Relaxed point defects in SrSb2O6 (P-31m)

Each is one defect in a periodic cell, named by the atoms that it adds and removes. Nearby atoms may have rearranged, and its site needn't be the most stable one. Unless it was free, the lattice is the bulk crystal's, which may come from another functional.

Sb in place of one O atom (O47Sb17Sr8, charge +4, atomic moments summing to 0.7 μB), loosely relaxed in r2SCAN:
72
Lattice="-5.2911 -9.1644 0 -10.5822 0 0 0 0 -10.7934" pbc="T T T"
Sr -10.234 -9.142 -10.756
Sr -7.934 -4.647 -10.754
Sr -2.622 -4.53 -10.752
Sr -1.089 -0.066 -10.653
O -11.579 -7.507 -9.177
O -14.208 -6.462 -9.245
O -8.882 -6.425 -9.197
O -11.168 -4.607 -9.2
O -5.88 -4.593 -9.226
O -8.923 -2.765 -9.244
O -3.568 -2.802 -9.176
O -6.247 -1.679 -9.201
O -6.257 -7.452 -9.097
O -11.549 -1.776 -9.074
O -3.1 -0.032 -9.131
Sb -10.509 -6.133 -8.115
Sb -5.263 -6.102 -8.075
Sb -5.222 -3.062 -8.13
Sb -13.158 -7.554 -7.959
Sb -10.531 -3.099 -8.048
Sb -7.867 -1.601 -8.018
Sb -7.886 -7.643 -7.947
Sb -2.589 -1.573 -7.927
O -9.577 -7.46 -6.956
O -12.14 -6.264 -6.953
O -9.813 -4.623 -7.023
O -4.547 -4.586 -7.037
O -6.854 -2.892 -6.988
O -14.834 -7.408 -6.934
O -6.885 -6.283 -6.92
O -12.15 -2.905 -6.881
O -9.518 -1.784 -6.932
O -4.278 -1.761 -6.94
O -7.33 -0.002 -6.95
O -1.976 -0.017 -6.848
Sr -2.658 -4.594 -5.393
Sr -7.915 -4.543 -5.403
Sr -10.528 -0.013 -5.375
Sr -5.283 -0.018 -5.43
O -8.677 -9.146 -3.882
O -11.505 -7.301 -3.882
O -6.226 -1.837 -3.857
O -13.666 -9.157 -3.825
O -3.768 -6.387 -3.809
O -8.933 -6.167 -3.791
O -3.646 -2.953 -3.78
O -9.064 -2.749 -3.773
O -6.323 -7.565 -3.718
O -6.003 -4.689 -3.749
O -11.314 -4.436 -3.741
O -1.036 -1.568 -3.697
Sb -13.126 -7.539 -2.857
Sb -8.071 -7.607 -2.762
Sb -7.839 -1.596 -2.82
Sb -2.789 -1.513 -2.752
Sb -5.372 -6.207 -2.651
Sb -10.586 -5.941 -2.691
Sb -5.295 -3.192 -2.674
Sb -10.674 -2.93 -2.634
O -12.28 -6.242 -1.651
O -7.82 -9.139 -1.553
O -14.711 -7.651 -1.551
O -9.665 -7.281 -1.604
O -4.656 -4.728 -1.553
O -6.99 -2.905 -1.63
O -4.38 -1.842 -1.593
O -12.464 -9.139 -1.51
O -6.941 -6.491 -1.495
O -9.971 -4.412 -1.54
O -1.649 -2.615 -1.464
O -9.416 -1.452 -1.508
Sb -13.995 -9.109 -0.272

Sb in place of one O atom (O47Sb17Sr8, charge +6, atomic moments summing to 0.7 μB), loosely relaxed in r2SCAN:
72
Lattice="-5.2911 -9.1644 0 -10.5822 0 0 0 0 -10.7934" pbc="T T T"
Sr -6.146 -9.148 -10.769
O -12.473 -7.834 -9.882
O -7.164 -1.336 -9.877
O -8.386 -9.158 -9.171
O -6.313 -7.328 -9.15
O -3.678 -2.741 -9.155
O -11.603 -1.822 -9.157
O -8.967 -6.411 -9.15
O -3.719 -6.085 -9.115
O -9.01 -3.071 -9.12
O -11.265 -4.716 -9.024
O -5.976 -4.441 -9.021
Sb -13.312 -7.453 -8.138
Sb -8.018 -1.709 -8.138
Sb -7.882 -7.654 -7.969
Sb -5.364 -6.057 -8.004
Sb -10.655 -3.096 -8.012
Sb -2.589 -1.501 -7.974
Sb -10.362 -6.007 -7.865
Sb -5.07 -3.149 -7.866
O -12.718 -9.163 -7.405
O -12.081 -6.484 -7.056
O -6.786 -2.673 -7.052
O -9.623 -1.664 -7.055
O -4.332 -7.49 -7.049
O -7.197 -9.161 -6.901
O -9.563 -7.509 -6.914
O -6.974 -6.27 -6.885
O -1.684 -2.889 -6.893
O -4.269 -1.647 -6.918
O -4.607 -4.655 -6.773
O -9.897 -4.498 -6.777
Sr -5.419 -0.001 -5.377
Sr -15.776 -9.163 -5.304
Sr -13.107 -4.678 -5.272
Sr -7.816 -4.487 -5.269
O -11.453 -7.219 -3.914
O -6.165 -1.956 -3.922
O -8.204 -0.004 -3.888
O -3.393 -0.001 -3.867
O -14.302 -6.46 -3.783
O -8.849 -6.156 -3.77
O -3.557 -3.009 -3.774
O -9.012 -2.716 -3.779
O -6.265 -7.607 -3.684
O -5.915 -4.777 -3.719
O -11.211 -4.395 -3.715
O -0.971 -1.559 -3.683
Sb -13.031 -7.563 -2.832
Sb -8.02 -7.633 -2.759
Sb -7.739 -1.61 -2.835
Sb -2.729 -1.534 -2.76
Sb -10.511 -5.911 -2.679
Sb -5.217 -3.259 -2.684
Sb -5.292 -6.276 -2.594
Sb -10.587 -2.895 -2.593
O -12.204 -6.222 -1.661
O -6.911 -2.952 -1.665
O -9.597 -7.262 -1.595
O -4.311 -1.904 -1.602
O -6.975 -0.004 -1.616
O -14.569 -7.732 -1.485
O -4.601 -4.774 -1.511
O -9.9 -4.395 -1.506
O -9.269 -1.444 -1.481
O -2.486 -0.003 -1.532
O -6.858 -6.575 -1.445
O -1.573 -2.597 -1.449
Sb -8.271 -0.01 -0.163
Sr -4.809 -0.004 -0.121
Sr -7.861 -4.676 -0.021
Sr -13.152 -4.489 -0.02

Sb in place of one Sr atom (O48Sb17Sr7, charge +3), loosely relaxed in r2SCAN:
72
Lattice="-5.2911 -9.1644 0 -10.5822 0 0 0 0 -10.7934" pbc="T T T"
Sr -7.958 -4.58 -10.787
Sr -2.667 -4.583 -10.787
Sr -5.315 0 -10.788
O -8.87 0.001 -9.452
O -6.184 -7.658 -9.446
O -0.891 -1.504 -9.444
O -11.624 -7.412 -9.294
O -8.96 -6.336 -9.29
O -3.661 -6.299 -9.333
O -11.226 -4.569 -9.292
O -5.939 -4.594 -9.289
O -8.951 -2.862 -9.335
O -3.672 -2.826 -9.291
O -6.334 -1.752 -9.294
O -3.332 0.001 -9.33
Sb -7.986 -7.673 -8.223
Sb -13.268 -7.594 -8.227
Sb -5.269 -6.11 -8.225
Sb -10.559 -3.053 -8.228
Sb -7.978 -1.569 -8.227
Sb -2.696 -1.49 -8.224
Sb -10.604 -6.106 -8.148
Sb -5.314 -3.058 -8.148
O -6.933 -6.36 -7.219
O -1.642 -2.806 -7.223
O -7.356 0.001 -7.233
O -9.599 -7.453 -7.066
O -4.324 -7.457 -7.114
O -12.273 -6.307 -7.068
O -9.944 -4.56 -7.068
O -4.651 -4.602 -7.067
O -6.982 -2.855 -7.067
O -9.615 -1.707 -7.114
O -4.308 -1.712 -7.067
O -2.003 0 -7.109
Sr -7.957 -4.585 -5.395
Sr -2.665 -4.578 -5.395
Sr -5.317 0.001 -5.395
Sr -0.025 0.001 -5.392
O -11.611 -7.453 -3.718
O -6.302 -7.454 -3.664
O -8.935 -6.31 -3.716
O -11.267 -4.562 -3.714
O -5.973 -4.602 -3.717
O -3.642 -2.857 -3.714
O -6.319 -1.71 -3.718
O -1.01 -1.708 -3.665
O -8.628 0.001 -3.673
O -3.693 -6.358 -3.554
O -8.984 -2.806 -3.559
O -3.262 0 -3.547
Sb -13.222 -7.676 -2.56
Sb -7.94 -7.593 -2.553
Sb -10.604 -6.108 -2.636
Sb -5.358 -6.107 -2.554
Sb -10.648 -3.056 -2.556
Sb -5.312 -3.056 -2.636
Sb -2.648 -1.572 -2.554
Sb -7.932 -1.49 -2.561
O -9.585 -7.415 -1.49
O -12.246 -6.341 -1.493
O -9.979 -4.572 -1.494
O -4.692 -4.592 -1.49
O -6.956 -2.826 -1.496
O -4.294 -1.75 -1.49
O -7.296 -0.001 -1.452
O -6.965 -6.301 -1.446
O -1.673 -2.863 -1.445
O -7.041 -9.163 -1.32
O -4.448 -7.666 -1.331
O -9.735 -1.502 -1.333
Sb -5.315 -9.162 0

One interstitial Sr atom (O96Sb32Sr17, charge +2), relaxed in r2SCAN:
145
Lattice="10.5822 9.1644 0 -10.5822 9.1644 0 0 9.1644 10.7934" pbc="T T T"
Sr 2.647 4.998 0
Sr 10.249 8.946 0.004
Sr 0.007 9.137 0.01
Sr -7.939 10.706 0
Sr -2.632 13.769 0.006
Sr 2.644 13.768 0
O -3.684 6.409 1.537
O 4.216 7.355 1.544
O 7.367 9.139 1.531
O 4.669 13.77 1.548
O -0.625 4.58 1.615
O 1.588 6.376 1.624
O -1.016 7.436 1.626
O -6.336 7.501 1.614
O -3.233 9.189 1.613
O 2.007 9.178 1.6
O -0.971 10.876 1.609
O 4.323 10.901 1.563
O 9.67 10.862 1.629
O -3.65 12.007 1.604
O 1.677 12.036 1.592
O 6.983 12.013 1.561
O -6.004 13.673 1.622
O -0.647 13.723 1.616
O -3.692 15.457 1.581
O 1.608 15.512 1.603
O -1.053 16.504 1.604
O -8.657 9.238 1.769
O -6.312 10.795 1.774
O -8.843 12.047 1.78
Sb -0.025 6.126 2.746
Sb -2.654 7.647 2.732
Sb 2.627 7.666 2.737
Sb -2.609 10.708 2.723
Sb 2.685 10.708 2.684
Sb 7.953 10.673 2.673
Sb 0.036 12.202 2.704
Sb 5.322 12.233 2.658
Sb -0.024 15.24 2.74
Sb -5.336 15.251 2.685
Sb 5.281 15.291 2.674
Sb -2.685 16.766 2.71
Sb 2.607 16.786 2.75
Sb -0.007 3.076 2.757
Sb -5.263 12.206 2.751
Sb -7.937 10.69 3.04
O -1.683 6.304 3.83
O -4.319 7.45 3.796
O 0.984 7.452 3.848
O -2.016 9.165 3.842
O 3.346 9.179 3.793
O -4.247 10.907 3.844
O 1.041 10.883 3.803
O 6.303 10.888 3.76
O -1.606 12.009 3.828
O 3.679 12.044 3.773
O 8.921 11.998 3.809
O 0.66 13.731 3.827
O -4.638 13.762 3.804
O 5.974 13.767 3.755
O -6.967 15.468 3.805
O -1.683 15.456 3.832
O 3.637 15.451 3.786
O -4.348 16.604 3.77
O 0.961 16.578 3.844
O -2.031 18.302 3.799
O 0.619 4.607 3.859
O -6.851 12.005 3.981
O 3.245 18.253 3.977
O 0.965 20.131 3.985
Sr -5.239 9.186 5.422
Sr -0.052 9.185 5.372
Sr -2.646 13.707 5.397
Sr 7.936 13.722 5.397
Sr -7.963 13.773 5.436
Sr 2.673 13.774 5.358
Sr -5.219 18.312 5.359
Sr -0.073 18.312 5.434
O 2.047 9.088 6.817
O 4.326 10.969 6.809
O 1.56 12.006 6.811
O -1.046 10.908 6.949
O 4.671 13.773 6.936
O 4.307 16.617 6.947
O -0.971 7.451 6.998
O -3.275 9.166 6.952
O -3.685 12.01 6.967
O 6.951 12 6.984
O -5.951 13.731 6.968
O -0.653 13.762 6.989
O -8.929 15.45 7.008
O -3.609 15.457 6.961
O 1.675 15.469 6.989
O 6.973 15.469 6.965
O -6.253 16.579 6.951
O -0.944 16.605 7.024
O -3.262 18.302 6.993
O 1.945 18.344 7
O 4.25 20.048 6.991
O -1.014 20.053 7.031
O 1.611 21.21 7.02
O -0.685 22.931 7.038
Sb 2.645 10.69 7.753
Sb -0.028 12.207 8.041
Sb 5.297 12.242 8.037
Sb 5.316 15.292 8.05
Sb -7.899 16.785 8.044
Sb -2.682 10.708 8.071
Sb -5.327 12.201 8.092
Sb -5.267 15.24 8.053
Sb 0.045 15.252 8.108
Sb -2.607 16.766 8.083
Sb 2.664 16.832 8.057
Sb 7.945 16.812 8.062
Sb -2.663 19.837 8.119
Sb 2.605 19.873 8.109
Sb -0.033 21.397 8.134
Sb 0.01 24.455 8.119
O 1.019 10.795 9.017
O 3.55 12.047 9.014
O -7.217 18.402 9.025
O -1.64 12.006 9.19
O -4.644 13.723 9.179
O 0.713 13.673 9.171
O 5.915 13.745 9.181
O -6.9 15.511 9.191
O -1.6 15.457 9.212
O 3.702 15.543 9.171
O -4.238 16.506 9.189
O 1.073 16.521 9.249
O 6.307 16.601 9.169
O -9.537 16.664 9.18
O 3.283 18.343 9.194
O 8.525 18.354 9.181
O -4.38 20.027 9.164
O 6.262 20.04 9.186
O 0.966 20.065 9.23
O -1.693 21.177 9.232
O 3.614 21.2 9.203
O 0.619 22.933 9.246
O -2.076 18.304 9.262
O -1.607 24.739 9.257
Sr -2.658 13.769 10.788
Sr -4.959 18.113 10.79
Sr 5.282 18.3 10.783

One Sr vacancy (O96Sb32Sr15, charge -2), loosely relaxed in r2SCAN:
143
Lattice="10.5822 9.1644 0 -10.5822 9.1644 0 0 9.1644 10.7934" pbc="T T T"
Sr -2.629 4.54 0.003
Sr -5.343 9.165 0.001
Sr 0.001 9.164 0
Sr 5.344 9.164 -0.001
Sr -2.628 13.789 0.003
O 1.679 2.909 1.649
O -0.644 4.599 1.591
O -3.636 6.296 1.595
O 1.65 6.312 1.587
O -6.276 7.421 1.591
O -0.994 7.444 1.592
O 4.295 7.443 1.597
O -8.509 9.165 1.581
O -3.301 9.164 1.58
O 1.994 9.164 1.59
O -6.277 10.907 1.593
O -0.993 10.885 1.592
O 4.296 10.884 1.597
O 9.547 10.955 1.588
O -3.637 12.033 1.596
O 1.651 12.017 1.587
O 6.923 12.019 1.6
O -0.644 13.729 1.59
O 4.636 13.74 1.602
O -5.948 13.751 1.602
O 1.679 15.421 1.646
O -3.661 15.472 1.599
O -1.038 16.535 1.586
O 7.228 9.163 1.653
Sb -0.011 3.04 2.694
Sb 0.003 6.108 2.699
Sb -2.648 7.637 2.69
Sb 2.647 7.635 2.694
Sb -7.944 10.674 2.694
Sb -2.648 10.691 2.689
Sb 2.647 10.693 2.694
Sb 7.957 10.692 2.699
Sb -5.293 12.22 2.705
Sb 0.003 12.221 2.699
Sb 5.293 12.214 2.709
Sb -5.291 15.276 2.708
Sb -0.011 15.288 2.691
Sb 5.29 15.271 2.703
Sb -2.626 16.798 2.701
Sb 2.639 16.818 2.692
O 0.633 4.584 3.812
O -1.647 6.319 3.803
O -4.288 7.438 3.803
O 0.998 7.443 3.8
O -1.995 9.164 3.793
O 3.295 9.164 3.802
O -4.287 10.889 3.804
O 0.999 10.886 3.8
O 6.296 10.901 3.818
O -6.93 12.001 3.815
O -1.647 12.008 3.803
O 3.638 12.017 3.81
O 8.93 12.029 3.843
O -4.646 13.744 3.817
O 0.634 13.745 3.81
O 5.937 13.748 3.816
O -6.945 15.474 3.809
O -1.651 15.462 3.843
O 3.652 15.49 3.812
O -4.288 16.589 3.818
O 0.997 16.601 3.813
O -1.993 18.327 3.822
O 3.301 18.328 3.842
O 0.997 20.056 3.816
Sr -5.291 9.164 5.397
Sr -0.006 9.165 5.414
Sr 5.292 9.164 5.397
Sr -7.949 13.733 5.39
Sr -2.632 13.733 5.403
Sr 2.634 13.76 5.39
Sr 7.951 13.759 5.403
Sr 0.008 18.328 5.379
O 1.653 12.031 6.95
O -8.928 15.463 6.949
O -0.994 7.436 6.977
O -3.3 9.165 6.951
O 1.995 9.165 6.971
O -0.996 10.893 6.977
O 4.289 10.904 6.975
O -3.651 12.003 6.98
O 6.947 12.018 6.984
O -5.936 13.745 6.977
O -0.632 13.749 6.982
O 4.648 13.749 6.977
O -3.636 15.475 6.984
O 1.649 15.484 6.99
O 6.933 15.491 6.979
O -6.293 16.591 6.976
O -0.997 16.607 6.994
O 4.289 16.604 6.99
O -3.293 18.329 6.991
O 1.997 18.328 6.999
O -0.997 20.05 6.994
O 4.289 20.055 6.99
O 1.648 21.173 6.99
O -0.631 22.908 6.982
Sb -2.637 10.674 8.1
Sb 2.628 10.694 8.092
Sb -5.289 12.222 8.09
Sb 0.013 12.204 8.101
Sb 5.292 12.216 8.085
Sb -5.291 15.278 8.084
Sb -0.001 15.271 8.094
Sb 5.295 15.273 8.089
Sb -7.955 16.8 8.094
Sb -2.645 16.799 8.099
Sb 2.65 16.801 8.104
Sb 7.946 16.819 8.099
Sb -2.645 19.857 8.099
Sb 2.649 19.855 8.103
Sb -0.002 21.385 8.094
Sb 0.014 24.452 8.099
O -1.677 12.072 9.146
O -7.226 18.33 9.14
O -1.677 24.584 9.144
O 1.037 10.955 9.205
O 3.661 12.02 9.194
O 5.949 13.742 9.191
O -4.635 13.752 9.192
O 0.646 13.763 9.203
O -6.921 15.473 9.193
O -1.649 15.476 9.206
O 3.639 15.46 9.197
O -9.545 16.537 9.206
O -4.294 16.608 9.196
O 0.996 16.607 9.202
O 6.28 16.586 9.2
O -1.992 18.328 9.203
O 3.302 18.328 9.213
O 8.513 18.329 9.21
O -4.294 20.049 9.197
O 0.995 20.048 9.201
O 6.278 20.071 9.201
O -1.649 21.181 9.206
O 3.637 21.196 9.198
O 0.646 22.894 9.202
Sr 2.63 13.704 10.79
Sr 2.631 22.953 10.79
